Relaxed surfaces of Pt7Ni2Zn7Ga2 (Cmmm)

Miller indices refer to the conventional cell with roughly a = 12.1 Å, b = 12.2 Å, c = 3.4 Å. A slab's termination, or an adsorbate's site, needn't be the most stable one. Unless it was free, the lattice is the bulk crystal's, which may come from another functional.

A (331) slab (8 Ga, 8 Ni, 28 Pt and 28 Zn atoms), relaxed in r2SCAN:
72
Lattice="8.4097 0 0 -0.0032 13.4447 0 0 0 20.8782" pbc="T T F"
Zn 4.28 4.137 7.048
Zn 1.391 4.178 7.003
Zn 6.957 4.195 6.997
Zn 6.976 8.672 7.045
Zn 1.442 13.181 6.994
Zn 4.178 13.158 7.028
Ga 6.991 13.156 7.01
Ga 1.459 8.637 7.091
Zn 4.195 8.636 7.093
Pt 8.308 1.947 7.248
Pt 2.863 1.965 7.232
Ni 5.619 1.933 7.339
Pt 5.542 6.393 7.284
Pt 0.077 6.489 7.255
Ni 2.81 6.492 7.349
Pt 2.796 10.851 7.331
Pt 0.006 10.986 7.312
Pt 5.601 10.969 7.289
Pt 2.846 4.535 9.207
Pt 5.609 0.05 9.325
Zn 1.434 2.301 9.329
Ga 6.941 2.317 9.337
Ni 5.609 4.497 9.305
Pt 8.339 4.501 9.272
Pt 5.563 8.944 9.332
Pt 0.055 8.984 9.335
Pt 0.015 0.016 9.384
Zn 4.216 2.317 9.354
Zn 1.462 6.784 9.388
Zn 4.191 6.77 9.396
Zn 6.965 6.756 9.369
Ni 2.809 8.983 9.373
Pt 2.802 13.406 9.365
Ga 1.449 11.194 9.452
Zn 4.207 11.2 9.481
Zn 6.967 11.224 9.471
Zn 1.44 4.948 11.407
Zn 4.199 4.973 11.398
Ga 6.958 4.979 11.426
Ga 1.469 0.411 11.541
Zn 4.193 0.411 11.524
Zn 6.976 0.427 11.549
Pt 8.394 2.712 11.494
Pt 5.605 2.767 11.514
Pt 2.844 7.229 11.546
Ni 5.597 7.19 11.505
Pt 8.352 7.189 11.543
Zn 1.442 9.417 11.509
Zn 4.216 9.403 11.483
Zn 6.945 9.389 11.49
Pt 2.8 2.678 11.553
Pt 0.068 11.672 11.606
Ni 2.798 11.676 11.573
Pt 5.56 11.638 11.671
Ni 2.791 0.795 13.539
Pt 5.61 5.321 13.547
Ni 5.596 9.681 13.529
Pt 0.102 0.781 13.631
Pt 5.547 0.763 13.646
Pt 2.805 5.204 13.589
Pt 8.401 5.187 13.566
Pt 8.329 9.684 13.623
Pt 2.864 9.78 13.595
Zn 1.43 7.501 13.834
Zn 4.211 7.537 13.785
Ga 6.947 7.536 13.787
Zn 4.126 12.036 13.83
Ga 1.415 3.017 13.868
Zn 4.229 3.015 13.85
Zn 6.965 2.991 13.885
Zn 1.449 11.978 13.882
Zn 7.015 11.995 13.875

A (331) slab with H added as an adsorbate (8 Ga, 1 H, 8 Ni, 28 Pt and 28 Zn atoms), relaxed in r2SCAN with the first 36 atoms held:
73
Lattice="8.4097 0 0 -0.0032 13.4447 0 0 0 20.8782" pbc="T T F"
Zn 6.957 4.195 5.747
Zn 1.442 13.181 5.744
Zn 4.28 4.137 5.798
Zn 1.391 4.178 5.753
Ga 1.459 8.637 5.841
Zn 4.195 8.636 5.843
Zn 6.976 8.672 5.795
Zn 4.178 13.158 5.778
Ga 6.991 13.156 5.76
Pt 8.308 1.947 5.998
Pt 2.863 1.965 5.982
Pt 5.542 6.393 6.034
Pt 0.077 6.489 6.005
Pt 5.601 10.969 6.039
Ni 5.619 1.933 6.089
Ni 2.81 6.492 6.099
Pt 2.796 10.851 6.081
Pt 0.006 10.986 6.062
Pt 2.846 4.535 7.957
Pt 8.339 4.501 8.022
Pt 0.015 0.016 8.134
Pt 5.609 0.05 8.075
Zn 1.434 2.301 8.079
Zn 4.216 2.317 8.104
Ga 6.941 2.317 8.087
Ni 5.609 4.497 8.055
Zn 1.462 6.784 8.138
Zn 4.191 6.77 8.146
Zn 6.965 6.756 8.119
Pt 5.563 8.944 8.082
Pt 0.055 8.984 8.085
Ni 2.809 8.983 8.123
Pt 2.802 13.406 8.115
Ga 1.449 11.194 8.202
Zn 4.207 11.2 8.231
Zn 6.967 11.224 8.221
Pt 8.4 2.736 10.247
Zn 1.441 4.966 10.158
Zn 4.197 4.989 10.15
Ga 6.962 4.991 10.181
Zn 4.214 9.421 10.234
Zn 6.942 9.404 10.237
Ga 1.471 0.433 10.299
Zn 4.201 0.44 10.293
Zn 6.962 0.448 10.311
Pt 2.801 2.686 10.309
Pt 5.607 2.78 10.265
Ni 5.597 7.21 10.259
Pt 8.348 7.203 10.3
Pt 2.84 7.252 10.299
Zn 1.436 9.434 10.254
Ni 2.798 11.708 10.336
Pt 0.065 11.69 10.354
Pt 5.561 11.66 10.423
Pt 2.802 5.214 12.34
Pt 8.402 5.196 12.326
Pt 5.613 5.345 12.298
Ni 5.59 9.686 12.284
Pt 2.848 9.777 12.347
Pt 0.075 0.799 12.381
Ni 2.782 0.806 12.352
Pt 8.324 9.688 12.367
Pt 5.551 0.778 12.484
Zn 4.205 7.543 12.537
Ga 6.949 7.549 12.548
Ga 1.418 3.026 12.63
Zn 6.971 3.009 12.643
Zn 4.235 3.055 12.578
Zn 1.425 7.502 12.588
Zn 1.434 11.982 12.622
Zn 4.138 11.973 12.562
Zn 7.03 11.996 12.629
H 4.095 0.515 13.385

A (331) slab with H added as an adsorbate (8 Ga, 1 H, 8 Ni, 28 Pt and 28 Zn atoms), relaxed in r2SCAN with the first 36 atoms held:
73
Lattice="8.4097 0 0 -0.0032 13.4447 0 0 0 20.8782" pbc="T T F"
Zn 6.957 4.195 5.747
Zn 1.442 13.181 5.744
Zn 4.28 4.137 5.798
Zn 1.391 4.178 5.753
Ga 1.459 8.637 5.841
Zn 4.195 8.636 5.843
Zn 6.976 8.672 5.795
Zn 4.178 13.158 5.778
Ga 6.991 13.156 5.76
Pt 8.308 1.947 5.998
Pt 2.863 1.965 5.982
Pt 5.542 6.393 6.034
Pt 0.077 6.489 6.005
Pt 5.601 10.969 6.039
Ni 5.619 1.933 6.089
Ni 2.81 6.492 6.099
Pt 2.796 10.851 6.081
Pt 0.006 10.986 6.062
Pt 2.846 4.535 7.957
Pt 8.339 4.501 8.022
Pt 0.015 0.016 8.134
Pt 5.609 0.05 8.075
Zn 1.434 2.301 8.079
Zn 4.216 2.317 8.104
Ga 6.941 2.317 8.087
Ni 5.609 4.497 8.055
Zn 1.462 6.784 8.138
Zn 4.191 6.77 8.146
Zn 6.965 6.756 8.119
Pt 5.563 8.944 8.082
Pt 0.055 8.984 8.085
Ni 2.809 8.983 8.123
Pt 2.802 13.406 8.115
Ga 1.449 11.194 8.202
Zn 4.207 11.2 8.231
Zn 6.967 11.224 8.221
Zn 4.199 4.998 10.147
Zn 1.429 4.967 10.161
Ga 6.97 4.993 10.182
Zn 4.216 9.424 10.232
Zn 6.941 9.41 10.238
Ga 1.469 0.439 10.295
Zn 4.196 0.441 10.273
Zn 6.98 0.45 10.316
Pt 2.805 2.709 10.31
Pt 8.405 2.676 10.271
Pt 5.611 2.799 10.267
Ni 5.601 7.212 10.252
Pt 8.351 7.219 10.304
Pt 2.84 7.255 10.295
Zn 1.441 9.442 10.261
Ni 2.792 11.709 10.325
Pt 0.06 11.706 10.369
Pt 5.557 11.664 10.411
Ni 2.809 0.854 12.288
Pt 8.394 5.242 12.333
Pt 2.805 5.253 12.341
Pt 5.606 5.375 12.295
Ni 5.599 9.716 12.281
Pt 2.869 9.822 12.346
Pt 5.534 0.81 12.402
Pt 8.325 9.725 12.375
Pt 0.119 0.88 12.484
Zn 4.209 7.582 12.531
Zn 6.952 3.048 12.647
Ga 1.421 3.103 12.619
Zn 4.233 3.071 12.596
Zn 1.435 7.547 12.589
Ga 6.95 7.575 12.55
Zn 1.465 11.999 12.58
Zn 6.974 12.021 12.605
Zn 4.136 12.072 12.574
H 0.311 0.232 13.928

A (331) slab with H added as an adsorbate (8 Ga, 1 H, 8 Ni, 28 Pt and 28 Zn atoms), relaxed in r2SCAN with the first 36 atoms held:
73
Lattice="8.4097 0 0 -0.0032 13.4447 0 0 0 20.8782" pbc="T T F"
Zn 6.957 4.195 5.747
Zn 1.442 13.181 5.744
Zn 4.28 4.137 5.798
Zn 1.391 4.178 5.753
Ga 1.459 8.637 5.841
Zn 4.195 8.636 5.843
Zn 6.976 8.672 5.795
Zn 4.178 13.158 5.778
Ga 6.991 13.156 5.76
Pt 8.308 1.947 5.998
Pt 2.863 1.965 5.982
Pt 5.542 6.393 6.034
Pt 0.077 6.489 6.005
Pt 5.601 10.969 6.039
Ni 5.619 1.933 6.089
Ni 2.81 6.492 6.099
Pt 2.796 10.851 6.081
Pt 0.006 10.986 6.062
Pt 2.846 4.535 7.957
Pt 8.339 4.501 8.022
Pt 0.015 0.016 8.134
Pt 5.609 0.05 8.075
Zn 1.434 2.301 8.079
Zn 4.216 2.317 8.104
Ga 6.941 2.317 8.087
Ni 5.609 4.497 8.055
Zn 1.462 6.784 8.138
Zn 4.191 6.77 8.146
Zn 6.965 6.756 8.119
Pt 5.563 8.944 8.082
Pt 0.055 8.984 8.085
Ni 2.809 8.983 8.123
Pt 2.802 13.406 8.115
Ga 1.449 11.194 8.202
Zn 4.207 11.2 8.231
Zn 6.967 11.224 8.221
Zn 4.198 4.993 10.141
Zn 1.438 4.967 10.154
Ga 6.956 4.997 10.174
Zn 4.205 9.424 10.24
Zn 6.949 9.408 10.243
Ga 1.468 0.432 10.294
Zn 4.192 0.432 10.273
Zn 6.978 0.447 10.295
Pt 2.8 2.701 10.308
Pt 8.396 2.736 10.257
Pt 5.604 2.79 10.261
Ni 5.595 7.207 10.253
Pt 8.351 7.212 10.31
Pt 2.839 7.253 10.3
Zn 1.445 9.443 10.283
Ni 2.8 11.687 10.322
Pt 0.064 11.675 10.369
Pt 5.563 11.658 10.416
Ni 2.795 0.809 12.293
Pt 2.809 5.178 12.335
Pt 8.394 5.165 12.32
Pt 5.604 5.313 12.294
Ni 5.593 9.686 12.273
Pt 0.093 0.788 12.385
Pt 5.553 0.76 12.391
Pt 8.309 9.666 12.445
Pt 2.874 9.785 12.421
Zn 4.214 7.524 12.535
Ga 6.926 7.518 12.545
Ga 1.418 3.003 12.634
Zn 4.231 2.996 12.607
Zn 6.959 2.981 12.644
Zn 1.425 7.405 12.555
Zn 1.473 12.027 12.6
Zn 4.144 12.04 12.588
Zn 7.014 11.999 12.636
H 1.412 9.498 13.396

A (331) slab with S added as an adsorbate (8 Ga, 8 Ni, 28 Pt, 1 S and 28 Zn atoms), relaxed in r2SCAN with the first 36 atoms held:
73
Lattice="8.4097 0 0 -0.0032 13.4447 0 0 0 20.8782" pbc="T T F"
Zn 6.957 4.195 5.747
Zn 1.442 13.181 5.744
Zn 4.28 4.137 5.798
Zn 1.391 4.178 5.753
Ga 1.459 8.637 5.841
Zn 4.195 8.636 5.843
Zn 6.976 8.672 5.795
Zn 4.178 13.158 5.778
Ga 6.991 13.156 5.76
Pt 8.308 1.947 5.998
Pt 2.863 1.965 5.982
Pt 5.542 6.393 6.034
Pt 0.077 6.489 6.005
Pt 5.601 10.969 6.039
Ni 5.619 1.933 6.089
Ni 2.81 6.492 6.099
Pt 2.796 10.851 6.081
Pt 0.006 10.986 6.062
Pt 2.846 4.535 7.957
Pt 8.339 4.501 8.022
Pt 0.015 0.016 8.134
Pt 5.609 0.05 8.075
Zn 1.434 2.301 8.079
Zn 4.216 2.317 8.104
Ga 6.941 2.317 8.087
Ni 5.609 4.497 8.055
Zn 1.462 6.784 8.138
Zn 4.191 6.77 8.146
Zn 6.965 6.756 8.119
Pt 5.563 8.944 8.082
Pt 0.055 8.984 8.085
Ni 2.809 8.983 8.123
Pt 2.802 13.406 8.115
Ga 1.449 11.194 8.202
Zn 4.207 11.2 8.231
Zn 6.967 11.224 8.221
Zn 4.193 4.992 10.143
Pt 8.385 2.704 10.25
Zn 1.433 4.97 10.157
Ga 6.962 4.995 10.174
Zn 4.228 9.418 10.199
Zn 6.933 9.412 10.214
Ga 1.465 0.429 10.346
Zn 4.177 0.434 10.304
Zn 6.99 0.448 10.333
Pt 2.803 2.68 10.307
Pt 5.598 2.792 10.259
Ni 5.598 7.209 10.251
Pt 8.35 7.222 10.304
Pt 2.843 7.257 10.299
Zn 1.437 9.44 10.26
Ni 2.791 11.687 10.322
Pt 0.085 11.712 10.404
Pt 5.556 11.668 10.396
Pt 2.81 5.272 12.343
Pt 5.607 5.336 12.294
Pt 8.387 5.266 12.335
Pt 2.929 9.735 12.314
Ni 5.588 9.662 12.26
Pt 5.553 0.8 12.417
Ni 2.782 1.011 12.412
Pt 8.274 9.638 12.355
Pt 0.1 0.967 12.493
Zn 4.243 3.087 12.606
Zn 6.94 3.064 12.649
Ga 1.412 3.178 12.56
Zn 1.437 7.532 12.598
Zn 4.228 7.521 12.553
Ga 6.931 7.521 12.568
Zn 4.131 12.047 12.55
Zn 6.96 11.996 12.597
Zn 1.373 11.668 12.758
S 1.68 0.07 14.034

A (331) slab with S added as an adsorbate (8 Ga, 8 Ni, 28 Pt, 1 S and 28 Zn atoms), relaxed in r2SCAN with the first 36 atoms held:
73
Lattice="8.4097 0 0 -0.0032 13.4447 0 0 0 20.8782" pbc="T T F"
Zn 6.957 4.195 5.747
Zn 1.442 13.181 5.744
Zn 4.28 4.137 5.798
Zn 1.391 4.178 5.753
Ga 1.459 8.637 5.841
Zn 4.195 8.636 5.843
Zn 6.976 8.672 5.795
Zn 4.178 13.158 5.778
Ga 6.991 13.156 5.76
Pt 8.308 1.947 5.998
Pt 2.863 1.965 5.982
Pt 5.542 6.393 6.034
Pt 0.077 6.489 6.005
Pt 5.601 10.969 6.039
Ni 5.619 1.933 6.089
Ni 2.81 6.492 6.099
Pt 2.796 10.851 6.081
Pt 0.006 10.986 6.062
Pt 2.846 4.535 7.957
Pt 8.339 4.501 8.022
Pt 0.015 0.016 8.134
Pt 5.609 0.05 8.075
Zn 1.434 2.301 8.079
Zn 4.216 2.317 8.104
Ga 6.941 2.317 8.087
Ni 5.609 4.497 8.055
Zn 1.462 6.784 8.138
Zn 4.191 6.77 8.146
Zn 6.965 6.756 8.119
Pt 5.563 8.944 8.082
Pt 0.055 8.984 8.085
Ni 2.809 8.983 8.123
Pt 2.802 13.406 8.115
Ga 1.449 11.194 8.202
Zn 4.207 11.2 8.231
Zn 6.967 11.224 8.221
Zn 4.201 4.976 10.148
Pt 8.403 2.732 10.244
Zn 1.442 4.965 10.158
Ga 6.953 4.986 10.174
Zn 1.422 9.422 10.232
Zn 4.21 9.413 10.224
Zn 6.953 9.405 10.223
Ga 1.491 0.423 10.317
Zn 4.203 0.424 10.334
Zn 6.954 0.442 10.331
Pt 2.793 2.675 10.307
Pt 5.617 2.758 10.262
Pt 2.841 7.246 10.299
Ni 5.596 7.22 10.267
Pt 8.348 7.199 10.293
Pt 0.07 11.695 10.342
Ni 2.807 11.678 10.323
Pt 5.547 11.651 10.438
Pt 8.394 5.228 12.33
Pt 2.802 5.25 12.343
Pt 5.616 5.365 12.298
Ni 5.609 9.62 12.254
Pt 2.806 9.717 12.32
Pt 0.098 0.812 12.387
Ni 2.803 1.019 12.415
Pt 8.324 9.683 12.362
Pt 5.555 0.889 12.516
Zn 4.205 7.537 12.55
Zn 6.992 3.048 12.642
Ga 1.4 3.098 12.623
Zn 4.251 3.145 12.566
Zn 1.409 7.489 12.605
Ga 6.96 7.544 12.558
Zn 1.453 11.959 12.586
Zn 7.064 12.019 12.593
Zn 4.266 11.719 12.691
S 3.907 0.095 14.021

A (331) slab with S added as an adsorbate (8 Ga, 8 Ni, 28 Pt, 1 S and 28 Zn atoms), relaxed in r2SCAN with the first 36 atoms held:
73
Lattice="8.4097 0 0 -0.0032 13.4447 0 0 0 20.8782" pbc="T T F"
Zn 6.957 4.195 5.747
Zn 1.442 13.181 5.744
Zn 4.28 4.137 5.798
Zn 1.391 4.178 5.753
Ga 1.459 8.637 5.841
Zn 4.195 8.636 5.843
Zn 6.976 8.672 5.795
Zn 4.178 13.158 5.778
Ga 6.991 13.156 5.76
Pt 8.308 1.947 5.998
Pt 2.863 1.965 5.982
Pt 5.542 6.393 6.034
Pt 0.077 6.489 6.005
Pt 5.601 10.969 6.039
Ni 5.619 1.933 6.089
Ni 2.81 6.492 6.099
Pt 2.796 10.851 6.081
Pt 0.006 10.986 6.062
Pt 2.846 4.535 7.957
Pt 8.339 4.501 8.022
Pt 0.015 0.016 8.134
Pt 5.609 0.05 8.075
Zn 1.434 2.301 8.079
Zn 4.216 2.317 8.104
Ga 6.941 2.317 8.087
Ni 5.609 4.497 8.055
Zn 1.462 6.784 8.138
Zn 4.191 6.77 8.146
Zn 6.965 6.756 8.119
Pt 5.563 8.944 8.082
Pt 0.055 8.984 8.085
Ni 2.809 8.983 8.123
Pt 2.802 13.406 8.115
Ga 1.449 11.194 8.202
Zn 4.207 11.2 8.231
Zn 6.967 11.224 8.221
Zn 4.197 4.988 10.146
Pt 8.403 2.728 10.246
Zn 1.438 4.972 10.157
Ga 6.961 4.989 10.177
Zn 1.434 9.431 10.247
Zn 4.219 9.414 10.219
Zn 6.942 9.425 10.227
Ga 1.491 0.415 10.322
Zn 4.177 0.421 10.304
Zn 6.973 0.438 10.306
Pt 2.8 2.687 10.315
Pt 5.602 2.784 10.259
Pt 2.843 7.244 10.288
Ni 5.598 7.214 10.256
Pt 8.349 7.214 10.299
Ni 2.801 11.662 10.305
Pt 0.095 11.71 10.39
Pt 5.531 11.666 10.435
Pt 8.389 5.24 12.33
Pt 2.805 5.257 12.341
Pt 5.616 5.356 12.296
Pt 2.862 9.725 12.314
Ni 5.587 9.67 12.273
Pt 5.57 0.828 12.399
Pt 0.081 0.857 12.38
Ni 2.795 1.069 12.39
Pt 8.319 9.667 12.365
Zn 4.217 7.533 12.545
Ga 6.939 7.556 12.548
Zn 6.968 3.041 12.648
Ga 1.396 3.127 12.607
Zn 4.263 3.114 12.593
Zn 1.421 7.504 12.6
Zn 7.009 12.009 12.601
Zn 1.335 11.836 12.744
Zn 4.263 11.899 12.687
S 2.786 13.111 14.013
